Relaxed crystal structures

PtZrO4 (Cmmm), relaxed in r2SCAN:
{"group": "Cmmm", "cell": {"a": 6.622, "b": 6.706, "c": 3.218}, "sites": [["Pt", "2a", 0, 0, 0], ["Zr", "2c", 0.5, 0, 0.5], ["O", "4g", 0.3013, 0, 0], ["O", "4j", 0, 0.1839, 0.5]]}

Zr3Sn5O16 (Cmmm), relaxed in r2SCAN:
{"group": "Cmmm", "cell": {"a": 13.664, "b": 13.564, "c": 3.214}, "sites": [["Sn", "2a", 0, 0, 0], ["Zr", "2b", 0.5, 0, 0], ["Zr", "4e", 0.25, 0.25, 0], ["Sn", "4h", 0.248, 0, 0.5], ["Sn", "4j", 0, 0.2488, 0.5], ["O", "4g", 0.1513, 0, 0], ["O", "4g", 0.3448, 0, 0], ["O", "8p", 0.0961, 0.2489, 0], ["O", "4j", 0, 0.0965, 0.5], ["O", "4j", 0, 0.4013, 0.5], ["O", "8q", 0.25, 0.1517, 0.5]]}

ZrSnO4 (Cmmm), relaxed in HSEsol:
{"group": "Cmmm", "cell": {"a": 6.802, "b": 6.736, "c": 3.192}, "sites": [["Zr", "2a", 0, 0, 0], ["Sn", "2c", 0.5, 0, 0.5], ["O", "4g", 0.3078, 0, 0], ["O", "4j", 0, 0.1963, 0.5]]}
